Relaxed structures from a DFT study of interstitial H at the metastable form of the coincidence interface of RuAl(110) with O-terminated α-quartz SiO2(0001)

They can include metastable forms and reference structures, such as a clean host or a free molecule. Learned potentials proposed many of the starting structures, and made any amorphous part.

A slab (Al66HO72Ru66Si30, net moment 7.1 μB), relaxed in r2SCAN with the first 38 atoms held:
235
Lattice="0 8.4365 0 -14.9137 0 0 0 0 36.83" pbc="T T F"
Si -7.109 1.477 15.143
Si -12.149 1.539 15.18
Si -4.589 5.694 15.153
Si -9.642 5.775 15.157
Si -14.53 5.957 15.245
Si -2.191 1.655 15.305
O -5.841 2.028 15.995
O -3.254 6.054 16.011
O -13.243 0.809 16.136
O -10.845 1.827 16.102
O -10.687 4.999 16.139
O -5.65 5.104 16.231
O -13.221 6.101 16.18
O -8.434 6.204 16.172
O -8.008 0.705 16.287
O -0.905 1.721 16.315
O -3.345 1.263 16.419
O -0.666 5.483 16.441
Al -2.251 5.518 17.443
Al -5.066 1.272 17.483
Al -14.29 1.354 17.501
Ru -9.938 3.483 17.603
Ru -6.444 3.463 17.618
Al -10.987 1.09 17.748
Al -8.128 5.328 17.744
Al -11.145 5.762 17.732
Ru -9.379 7.643 17.661
Ru -12.75 7.711 17.687
Ru -3.587 7.673 17.713
Al -8.199 1.656 17.82
Ru -0.695 3.489 17.815
Al -14.022 5.457 17.786
Ru -6.732 7.784 17.778
Al -2.129 1.328 17.915
Ru -3.637 3.45 17.902
Al -5.231 5.747 17.865
Ru -0.716 7.587 17.907
Ru -12.616 3.34 17.99
O -3.821 2.891 6.539
O -10.696 7.764 6.499
O -8.729 2.83 6.587
O -1.264 7.031 6.573
O -6.331 7.067 6.593
O -13.5 3.03 6.668
O -9.627 2.009 7.65
O -4.757 2.112 7.599
O -12.022 5.123 7.563
O -2.283 6.342 7.617
O -7.226 6.279 7.684
O -12.546 6.458 7.764
Si -13.149 3.913 7.931
Si -11.302 7.563 7.981
Si -8.736 3.276 8.14
Si -3.82 3.349 8.089
Si -6.302 7.538 8.138
Si -1.307 7.548 8.105
O -1.893 0.547 8.483
O -12.093 0.376 8.634
O -4.467 4.713 8.588
O -6.962 0.452 8.655
O -9.455 4.584 8.673
O -14.401 4.665 8.666
O -12.458 2.996 9.101
O -7.484 2.982 9.123
O -2.606 3.001 9.09
O -10.189 7.08 9.073
O -5.051 7.221 9.111
O -0.147 7.215 9.167
Si -12.057 1.57 9.707
Si -2.029 1.614 9.683
Si -4.547 5.822 9.748
Si -6.997 1.593 9.787
Si -14.494 5.815 9.769
Si -9.589 5.757 9.759
O -10.559 1.693 10.327
O -0.613 1.909 10.382
O -8.134 6.03 10.435
O -5.543 1.826 10.461
O -13.072 6.062 10.487
O -3.117 6.084 10.458
O -3.046 1.03 10.809
O -8.038 1.141 10.942
O -13.061 1.203 10.948
O -5.604 5.308 10.86
O -0.61 5.371 10.947
O -10.581 5.279 10.955
Si -9.539 1.323 11.506
Si -4.47 1.254 11.524
Si -7.06 5.506 11.522
Si -14.528 1.446 11.557
Si -12.03 5.562 11.597
Si -2.06 5.598 11.58
O -4.972 8.287 12.148
O -7.488 4.095 12.196
O -2.526 4.18 12.2
O -9.948 8.375 12.236
O -0.192 0.1 12.255
O -12.524 4.219 12.346
O -9.568 2.527 12.596
O -4.3 2.311 12.748
O -14.515 2.57 12.732
O -6.953 6.622 12.693
O -11.962 6.725 12.718
O -2 6.704 12.778
Si -8.537 3.542 13.297
Si -3.447 3.536 13.341
Si -5.948 7.715 13.303
Si -10.984 7.83 13.34
Si -13.544 3.64 13.443
Si -1.098 7.883 13.409
O -6.798 0.495 13.923
O -11.862 0.62 13.9
O -4.43 4.652 13.942
O -9.295 4.821 13.919
O -14.431 4.823 14.111
O -2.048 0.528 14.164
O -7.826 2.78 14.526
O -5.09 7.087 14.512
O -2.516 3.05 14.593
O -10.2 7.173 14.587
O -0.129 7.316 14.582
O -12.749 2.947 14.666
Ru -6.613 1.346 19.708
Ru -12.629 1.454 19.653
Ru -3.617 5.541 19.721
Ru -9.618 5.591 19.741
Ru -0.727 5.641 19.75
Ru -0.626 1.334 19.804
Ru -9.632 1.36 19.78
Ru -3.714 1.392 19.791
Al -8.132 3.476 19.764
Ru -12.594 5.538 19.766
Ru -6.674 5.599 19.785
Al -11.115 7.683 19.751
Al -5.127 7.685 19.808
Al -14.216 3.522 19.937
Al -10.998 3.501 19.914
Al -5.221 3.5 19.859
Al -2.125 3.45 19.901
Al -14.034 7.692 19.857
Al -8.155 7.698 19.859
Al -2.239 7.738 19.887
Al -8.108 1.346 21.877
Al -14.082 1.366 21.923
Al -11.136 1.379 21.881
Al -5.175 1.374 21.916
Al -2.177 1.357 21.904
Ru -12.608 3.482 21.93
Ru -9.583 3.465 21.938
Ru -6.669 3.484 21.919
Ru -3.667 3.467 21.936
Al -14.117 5.59 21.9
Al -11.093 5.576 21.896
Al -8.156 5.605 21.906
Al -5.129 5.575 21.88
Al -2.188 5.591 21.925
Ru -12.589 7.69 21.893
Ru -9.647 7.703 21.904
Ru -6.63 7.685 21.918
Ru -3.679 7.695 21.931
Ru -0.673 7.693 21.929
Ru -0.698 3.473 21.984
Ru -12.603 1.366 24.008
Ru -9.629 1.376 24.001
Ru -6.644 1.371 24.022
Ru -3.657 1.361 24.032
Ru -0.692 1.369 24.029
Al -11.117 3.478 24.029
Al -5.146 3.468 24.037
Ru -12.61 5.583 23.996
Ru -9.624 5.575 24.029
Ru -6.631 5.573 24.014
Ru -3.673 5.587 24.036
Ru -0.688 5.58 24.028
Al -14.095 7.694 24.028
Al -11.13 7.691 24.015
Al -8.144 7.691 24.004
Al -5.147 7.694 24.033
Al -2.169 7.689 24.041
Al -14.088 3.473 24.058
Al -8.124 3.476 24.064
Al -2.199 3.475 24.082
Al -14.104 1.367 26.106
Al -11.128 1.377 26.09
Al -8.132 1.353 26.075
Al -5.147 1.366 26.13
Al -14.092 5.585 26.096
Al -11.143 5.578 26.093
Al -8.095 5.595 26.108
Ru -12.618 7.699 26.142
Ru -9.665 7.689 26.117
Ru -6.629 7.692 26.109
Ru -0.678 7.694 26.148
Al -2.184 1.37 26.165
Ru -12.584 3.476 26.156
Ru -9.576 3.485 26.206
Ru -6.666 3.467 26.202
Ru -3.696 3.477 26.183
Ru -0.68 3.473 26.16
Al -5.174 5.575 26.153
Al -2.182 5.575 26.16
Ru -3.658 7.684 26.15
Al -8.178 7.73 28.052
Ru -9.665 1.348 28.21
Ru -6.667 1.357 28.236
Al -14.082 3.473 28.193
Al -2.156 3.473 28.181
Ru -9.67 5.628 28.209
Al -14.074 7.701 28.213
Al -5.122 7.651 28.189
Al -2.19 7.69 28.181
Ru -0.647 1.343 28.331
Ru -12.597 1.391 28.282
Al -11.017 3.486 28.267
Al -5.229 3.494 28.299
Ru -12.602 5.57 28.284
Ru -6.694 5.642 28.349
Ru -0.631 5.605 28.293
Al -11.23 7.702 28.274
Ru -3.714 1.384 28.382
Ru -8.095 3.49 28.418
Ru -3.714 5.548 28.366
H -3.942 5.552 30.053
Al -2.09 5.566 30.135
Al -5.281 0.942 30.236
Al -2.146 1.375 30.172
Al -8.213 1.538 30.229
Ru -6.998 7.564 30.161
Ru -9.546 7.699 30.245
Ru -11.057 1.294 30.283
Al -14.055 1.721 30.29
Ru -12.377 3.491 30.331
Al -14.072 5.239 30.291
Al -8.353 5.255 30.298
Ru -11.056 5.701 30.281

A slab (Al66HO72Ru66Si30, net moment 1.7 μB), relaxed in r2SCAN with the first 38 atoms held:
235
Lattice="0 8.4365 0 -14.9137 0 0 0 0 36.83" pbc="T T F"
Si -7.109 1.477 15.143
Si -12.149 1.539 15.18
Si -4.589 5.694 15.153
Si -9.642 5.775 15.157
Si -14.53 5.957 15.245
Si -2.191 1.655 15.305
O -5.841 2.028 15.995
O -3.254 6.054 16.011
O -13.243 0.809 16.136
O -10.845 1.827 16.102
O -10.687 4.999 16.139
O -5.65 5.104 16.231
O -13.221 6.101 16.18
O -8.434 6.204 16.172
O -8.008 0.705 16.287
O -0.905 1.721 16.315
O -3.345 1.263 16.419
O -0.666 5.483 16.441
Al -2.251 5.518 17.443
Al -5.066 1.272 17.483
Al -14.29 1.354 17.501
Ru -9.938 3.483 17.603
Ru -6.444 3.463 17.618
Al -10.987 1.09 17.748
Al -8.128 5.328 17.744
Al -11.145 5.762 17.732
Ru -9.379 7.643 17.661
Ru -12.75 7.711 17.687
Ru -3.587 7.673 17.713
Al -8.199 1.656 17.82
Ru -0.695 3.489 17.815
Al -14.022 5.457 17.786
Ru -6.732 7.784 17.778
Al -2.129 1.328 17.915
Ru -3.637 3.45 17.902
Al -5.231 5.747 17.865
Ru -0.716 7.587 17.907
Ru -12.616 3.34 17.99
O -3.82 2.892 6.539
O -10.696 7.763 6.499
O -8.728 2.829 6.587
O -1.264 7.032 6.572
O -6.328 7.07 6.591
O -13.5 3.031 6.668
O -9.628 2.011 7.65
O -4.757 2.113 7.598
O -12.021 5.124 7.565
O -2.284 6.343 7.617
O -7.224 6.281 7.681
O -12.546 6.459 7.765
Si -13.149 3.914 7.932
Si -11.302 7.564 7.981
Si -8.735 3.277 8.139
Si -3.82 3.35 8.088
Si -6.301 7.539 8.137
Si -1.308 7.548 8.104
O -1.894 0.548 8.483
O -12.093 0.378 8.633
O -4.467 4.713 8.588
O -6.962 0.453 8.655
O -9.452 4.587 8.669
O -14.401 4.665 8.666
O -12.458 2.996 9.101
O -7.484 2.983 9.123
O -2.606 3.001 9.09
O -10.19 7.081 9.075
O -5.05 7.222 9.111
O -0.148 7.215 9.167
Si -12.057 1.57 9.707
Si -2.029 1.615 9.683
Si -4.547 5.823 9.748
Si -6.996 1.594 9.787
Si -14.495 5.815 9.77
Si -9.589 5.758 9.758
O -10.559 1.693 10.328
O -0.613 1.909 10.381
O -8.136 6.031 10.436
O -5.542 1.827 10.461
O -13.073 6.064 10.488
O -3.117 6.085 10.458
O -3.045 1.031 10.81
O -8.037 1.143 10.942
O -13.061 1.202 10.948
O -5.605 5.308 10.859
O -0.61 5.371 10.948
O -10.583 5.275 10.951
Si -9.538 1.324 11.506
Si -4.47 1.254 11.524
Si -7.061 5.506 11.522
Si -14.528 1.446 11.556
Si -12.03 5.561 11.595
Si -2.06 5.598 11.58
O -4.973 8.287 12.148
O -7.488 4.095 12.197
O -2.527 4.18 12.2
O -9.946 8.376 12.237
O -0.193 0.1 12.255
O -12.525 4.219 12.345
O -9.568 2.528 12.595
O -4.301 2.311 12.748
O -14.515 2.57 12.732
O -6.953 6.622 12.694
O -11.959 6.724 12.717
O -2.001 6.704 12.778
Si -8.537 3.542 13.297
Si -3.448 3.535 13.341
Si -5.947 7.715 13.303
Si -10.983 7.83 13.34
Si -13.545 3.64 13.443
Si -1.098 7.883 13.409
O -6.798 0.495 13.923
O -11.863 0.619 13.9
O -4.43 4.652 13.942
O -9.295 4.822 13.919
O -14.431 4.823 14.111
O -2.048 0.528 14.164
O -7.826 2.78 14.526
O -5.089 7.087 14.512
O -2.517 3.05 14.593
O -10.2 7.173 14.588
O -0.129 7.316 14.581
O -12.748 2.947 14.666
Ru -6.612 1.347 19.707
Ru -12.629 1.457 19.653
Ru -3.616 5.539 19.72
Ru -9.618 5.591 19.741
Ru -0.626 1.336 19.805
Ru -9.633 1.361 19.78
Ru -3.716 1.395 19.789
Al -8.133 3.477 19.764
Ru -12.594 5.539 19.767
Ru -6.674 5.6 19.783
Ru -0.726 5.643 19.752
Al -11.116 7.684 19.751
Al -5.126 7.684 19.806
Al -14.216 3.524 19.939
Al -10.998 3.502 19.915
Al -5.223 3.502 19.859
Al -2.121 3.451 19.904
Al -14.035 7.693 19.857
Al -8.156 7.699 19.858
Al -2.237 7.738 19.886
Al -8.11 1.347 21.875
Al -14.082 1.368 21.925
Al -11.137 1.379 21.882
Al -5.173 1.374 21.917
Al -2.176 1.358 21.903
Ru -12.608 3.483 21.933
Ru -9.585 3.466 21.939
Ru -6.668 3.483 21.919
Ru -3.666 3.47 21.936
Al -14.116 5.591 21.902
Al -11.096 5.577 21.897
Al -8.156 5.606 21.902
Al -5.131 5.577 21.877
Al -2.183 5.592 21.926
Ru -12.591 7.691 21.894
Ru -9.649 7.703 21.902
Ru -6.63 7.687 21.915
Ru -3.678 7.694 21.929
Ru -0.671 7.694 21.93
Ru -0.696 3.475 21.987
Ru -12.605 1.367 24.012
Ru -9.629 1.376 24.001
Ru -6.646 1.371 24.02
Ru -3.655 1.364 24.03
Ru -0.691 1.37 24.032
Al -11.119 3.478 24.034
Al -5.147 3.468 24.036
Ru -12.611 5.584 24.002
Ru -9.623 5.575 24.025
Ru -6.633 5.572 24.009
Ru -3.672 5.587 24.032
Ru -0.686 5.581 24.033
Al -14.095 7.695 24.035
Al -11.131 7.691 24.015
Al -8.146 7.691 23.999
Al -5.147 7.697 24.024
Al -2.166 7.689 24.037
Al -14.089 3.474 24.065
Al -8.125 3.476 24.063
Al -2.196 3.478 24.084
Al -14.11 1.367 26.11
Al -11.126 1.38 26.09
Al -8.133 1.353 26.079
Al -5.149 1.367 26.125
Al -14.097 5.588 26.105
Al -11.132 5.577 26.091
Al -8.097 5.592 26.105
Al -5.171 5.574 26.133
Ru -12.613 7.701 26.15
Ru -9.665 7.691 26.113
Ru -6.629 7.69 26.098
Ru -3.656 7.696 26.133
Al -2.181 1.371 26.171
Ru -12.587 3.478 26.163
Ru -9.572 3.484 26.209
Ru -6.666 3.465 26.198
Ru -3.692 3.469 26.178
Ru -0.684 3.476 26.17
Al -2.194 5.577 26.166
Ru -0.683 7.692 26.153
Al -8.168 7.732 28.041
Ru -9.667 1.34 28.21
Ru -6.661 1.354 28.233
Al -14.091 3.48 28.202
Al -2.162 3.481 28.198
Ru -9.656 5.637 28.212
Al -14.073 7.699 28.212
Al -5.118 7.657 28.171
Al -2.205 7.686 28.184
Ru -0.652 1.34 28.348
Ru -12.598 1.399 28.271
Al -11 3.488 28.271
Al -5.233 3.49 28.303
Ru -12.582 5.573 28.266
Ru -6.667 5.637 28.339
Ru -3.71 5.552 28.304
Ru -0.637 5.609 28.314
Al -11.213 7.71 28.298
Ru -3.716 1.389 28.373
Ru -8.086 3.492 28.425
Al -2.189 5.576 30.134
Ru -6.976 7.531 30.136
Al -5.266 0.918 30.236
Al -2.168 1.365 30.175
Al -8.211 1.53 30.211
Ru -11.069 1.36 30.298
Al -14.042 1.701 30.289
Ru -12.367 3.488 30.321
Al -8.339 5.249 30.294
Al -14.043 5.291 30.263
Ru -11.063 5.667 30.298
Ru -9.504 7.69 30.27
H -10.758 8.412 31.345
